Relaxed structures: Pm-3m HfRu(110) on Pnma MoO3(100)

6 cells of HfRu(110) on 6 of MoO3(100), with [1-12] along [001]; the film is strained by −0.8% and −1.1% in the plane and +0.8% along its normal. The learned potential PET-MAD placed the film on the substrate, for up to three pairs of terminations. DFT then relaxed up to 6 Å on each side of the interface, with the rest of the substrate held and the rest of the film rigid, and the same atoms of each slab alone.

The interface (36 Hf, 36 Mo, 108 O and 36 Ru atoms), relaxed in r2SCAN+rVV10:
216
Lattice="0 7.8029 0 -11.0606 0 0 0 0 46.08" pbc="T T F"
O -10.141 0.112 6.636
O -6.455 0.112 6.636
O -2.768 0.112 6.636
O -10.141 4.014 6.636
O -6.455 4.014 6.636
O -2.768 4.014 6.636
Mo -10.141 0.282 8.292
Mo -6.454 0.282 8.292
Mo -2.768 0.282 8.292
Mo -10.141 4.184 8.292
Mo -6.454 4.184 8.292
Mo -2.768 4.184 8.292
O -10.143 2.015 8.509
O -6.456 2.015 8.509
O -2.769 2.015 8.509
O -10.143 5.917 8.509
O -6.456 5.917 8.509
O -2.769 5.917 8.509
O -8.299 3.886 8.833
O -4.612 3.886 8.833
O -0.925 3.886 8.833
O -8.299 7.787 8.833
O -4.612 7.787 8.833
O -0.925 7.787 8.833
O -10.143 0.001 10.67
O -6.456 0.001 10.67
O -2.77 0.001 10.67
O -10.143 3.903 10.67
O -6.456 3.903 10.67
O -2.77 3.903 10.67
O -8.3 1.88 10.97
O -4.614 1.88 10.97
O -0.927 1.88 10.97
O -8.3 5.781 10.97
O -4.614 5.781 10.97
O -0.927 5.781 10.97
Mo -8.297 3.609 11.198
Mo -4.61 3.609 11.198
Mo -0.923 3.609 11.198
Mo -8.297 7.51 11.198
Mo -4.61 7.51 11.198
Mo -0.923 7.51 11.198
O -8.296 3.767 12.863
O -4.609 3.767 12.863
O -0.922 3.767 12.863
O -8.296 7.669 12.863
O -4.609 7.669 12.863
O -0.922 7.669 12.863
O -10.139 1.817 13.457
O -6.452 1.817 13.457
O -2.765 1.817 13.457
O -10.139 5.718 13.457
O -6.452 5.718 13.457
O -2.765 5.718 13.457
Mo -10.139 1.651 15.124
Mo -6.452 1.651 15.124
Mo -2.765 1.651 15.124
Mo -10.139 5.553 15.124
Mo -6.452 5.553 15.124
Mo -2.765 5.553 15.124
O -10.139 3.819 15.346
O -6.452 3.819 15.346
O -2.765 3.819 15.346
O -10.139 7.721 15.346
O -6.452 7.721 15.346
O -2.765 7.721 15.346
O -8.296 1.95 15.654
O -4.609 1.95 15.654
O -0.922 1.95 15.654
O -8.296 5.852 15.654
O -4.609 5.852 15.654
O -0.922 5.852 15.654
O -10.139 1.951 17.474
O -6.452 1.951 17.474
O -2.765 1.951 17.474
O -10.139 5.853 17.474
O -6.452 5.853 17.474
O -2.765 5.853 17.474
O -8.296 0.082 17.783
O -4.609 0.082 17.783
O -0.922 0.082 17.783
O -8.296 3.984 17.783
O -4.609 3.984 17.783
O -0.922 3.984 17.783
Mo -8.296 2.25 18.005
Mo -4.609 2.25 18.005
Mo -0.922 2.25 18.005
Mo -8.296 6.152 18.005
Mo -4.609 6.152 18.005
Mo -0.922 6.152 18.005
O -8.296 2.085 19.671
O -4.609 2.085 19.671
O -0.922 2.085 19.671
O -8.296 5.986 19.671
O -4.609 5.986 19.671
O -0.922 5.986 19.671
O -10.139 0.134 20.266
O -6.452 0.134 20.266
O -2.765 0.134 20.266
O -10.139 4.035 20.266
O -6.452 4.035 20.266
O -2.765 4.035 20.266
Mo -10.155 0.036 21.922
Mo -2.724 0.004 21.93
Mo -6.464 0.285 21.921
Mo -10.117 3.935 21.923
Mo -2.745 3.919 21.922
Mo -6.483 4.191 21.938
O -6.52 2.078 22.141
O -2.676 2.109 22.145
O -6.517 5.977 22.113
O -10.139 2.111 22.182
O -10.143 6.021 22.184
O -2.672 5.993 22.152
O -4.606 0.045 22.416
O -4.603 4.015 22.5
O -8.368 0.132 22.653
O -0.842 4.121 22.659
O -0.841 0.16 22.765
O -8.368 4.092 22.753
O -6.434 0.012 24.154
O -2.839 0.181 24.181
O -6.379 4.056 24.206
O -2.814 4.063 24.283
O -4.731 1.904 24.48
Mo -4.578 3.672 24.639
Mo -4.633 7.64 24.59
Mo -8.298 0.229 24.692
O -8.245 2.092 24.71
O -0.926 2.259 24.715
Mo -0.913 4.14 24.687
Mo -0.99 0.405 24.829
O -4.567 5.856 24.752
O -10.136 0.247 24.888
Mo -8.205 3.955 24.889
O -10.126 4.154 24.946
O -1.096 6.19 25.239
O -8.14 6.054 25.276
O -4.707 -0.001 26.46
O -7.71 0.33 26.645
O -2.024 0.386 26.597
O -4.102 2.975 26.6
O -7.12 4.163 26.593
O -1.43 4.241 26.634
Hf -7.503 6.155 27.255
Hf -1.678 6.219 27.259
Hf -3.615 1.151 27.764
Hf -9.215 1.036 27.891
Hf -10.977 3.62 27.865
Hf -5.527 3.747 27.867
Ru -4.746 6.29 28.033
Ru -6.398 1.076 28.088
Ru -0.774 1.099 28.074
Ru -8.374 3.54 28.082
Ru -2.75 3.672 28.111
Ru -10.129 6.228 28.102
Hf -3.621 5.027 30.119
Hf -5.499 7.557 30.128
Ru -10.101 2.349 30.24
Hf -7.325 2.361 30.199
Ru -4.565 2.388 30.196
Hf -1.804 2.367 30.188
Ru -0.888 4.934 30.193
Hf -9.144 4.983 30.152
Ru -6.421 4.963 30.232
Hf -11.055 7.526 30.155
Ru -8.247 7.578 30.211
Ru -2.724 7.596 30.192
Hf -9.181 1.06 32.461
Ru -6.405 1.065 32.501
Hf -3.65 1.065 32.451
Ru -0.879 1.06 32.508
Hf -11.01 3.67 32.459
Ru -8.252 3.67 32.508
Hf -5.472 3.679 32.452
Ru -2.718 3.675 32.495
Ru -10.096 6.266 32.492
Hf -7.323 6.269 32.463
Ru -4.561 6.275 32.495
Hf -1.804 6.269 32.459
Ru -10.091 2.369 34.759
Hf -7.326 2.369 34.759
Ru -4.561 2.369 34.759
Hf -1.796 2.369 34.759
Hf -9.17 4.97 34.759
Ru -6.404 4.97 34.759
Hf -3.639 4.97 34.759
Ru -0.874 4.97 34.759
Hf -11.013 7.571 34.759
Ru -8.248 7.571 34.759
Hf -5.483 7.571 34.759
Ru -2.718 7.571 34.759
Hf -9.166 1.067 37.108
Ru -6.402 1.068 37.056
Hf -3.636 1.067 37.108
Ru -0.872 1.068 37.056
Hf -11.01 3.668 37.108
Ru -8.245 3.669 37.056
Hf -5.48 3.668 37.108
Ru -2.715 3.669 37.056
Ru -10.089 6.27 37.056
Hf -7.323 6.269 37.108
Ru -4.559 6.27 37.056
Hf -1.793 6.269 37.108
Ru -10.089 2.368 39.19
Ru -4.559 2.368 39.19
Ru -6.402 4.969 39.19
Ru -0.872 4.969 39.19
Ru -8.245 7.57 39.19
Ru -2.715 7.57 39.19
Hf -7.321 2.368 39.43
Hf -1.79 2.368 39.43
Hf -9.164 4.969 39.43
Hf -3.634 4.969 39.43
Hf -11.008 7.57 39.43
Hf -5.477 7.57 39.43

The strained slab of Pm-3m HfRu(110) alone (36 Hf and 36 Ru atoms), relaxed in r2SCAN+rVV10:
72
Lattice="0 7.8029 0 -11.0606 0 0 0 0 25.6" pbc="T T F"
Hf -9.193 0.994 7.037
Hf -3.663 0.994 7.037
Hf -11.037 3.595 7.037
Hf -5.506 3.595 7.037
Hf -7.35 6.196 7.037
Hf -1.819 6.196 7.037
Ru -6.428 0.994 7.237
Ru -0.898 0.994 7.237
Ru -8.272 3.595 7.237
Ru -2.741 3.595 7.237
Ru -10.115 6.196 7.237
Ru -4.585 6.196 7.237
Hf -7.35 2.295 9.34
Hf -1.82 2.295 9.34
Hf -9.193 4.896 9.34
Hf -3.663 4.896 9.34
Hf -11.037 7.497 9.34
Hf -5.506 7.497 9.34
Ru -10.115 2.295 9.387
Ru -4.585 2.295 9.387
Ru -6.428 4.896 9.387
Ru -0.898 4.896 9.387
Ru -8.272 7.497 9.387
Ru -2.741 7.497 9.387
Hf -9.194 0.995 11.656
Ru -6.428 0.995 11.676
Hf -3.663 0.995 11.656
Ru -0.898 0.995 11.676
Hf -11.037 3.596 11.656
Ru -8.272 3.596 11.676
Hf -5.507 3.596 11.656
Ru -2.742 3.596 11.676
Ru -10.115 6.197 11.676
Hf -7.35 6.197 11.656
Ru -4.585 6.197 11.676
Hf -1.82 6.197 11.656
Ru -10.116 2.295 13.944
Hf -7.351 2.295 13.944
Ru -4.585 2.295 13.944
Hf -1.82 2.295 13.944
Hf -9.194 4.896 13.944
Ru -6.429 4.896 13.944
Hf -3.664 4.896 13.944
Ru -0.898 4.896 13.944
Hf -11.037 7.497 13.944
Ru -8.272 7.497 13.944
Hf -5.507 7.497 13.944
Ru -2.742 7.497 13.944
Ru -6.426 0.994 16.241
Ru -0.896 0.994 16.241
Ru -8.27 3.595 16.241
Ru -2.74 3.595 16.241
Ru -10.113 6.196 16.241
Ru -4.583 6.196 16.241
Hf -9.191 0.994 16.293
Hf -3.66 0.994 16.293
Hf -11.034 3.595 16.293
Hf -5.504 3.595 16.293
Hf -7.347 6.196 16.293
Hf -1.817 6.196 16.293
Ru -10.113 2.294 18.376
Ru -4.583 2.294 18.376
Ru -6.426 4.895 18.376
Ru -0.896 4.895 18.376
Ru -8.27 7.496 18.376
Ru -2.74 7.496 18.376
Hf -7.345 2.294 18.615
Hf -1.815 2.294 18.615
Hf -9.188 4.895 18.615
Hf -3.658 4.895 18.615
Hf -11.032 7.496 18.615
Hf -5.502 7.496 18.615
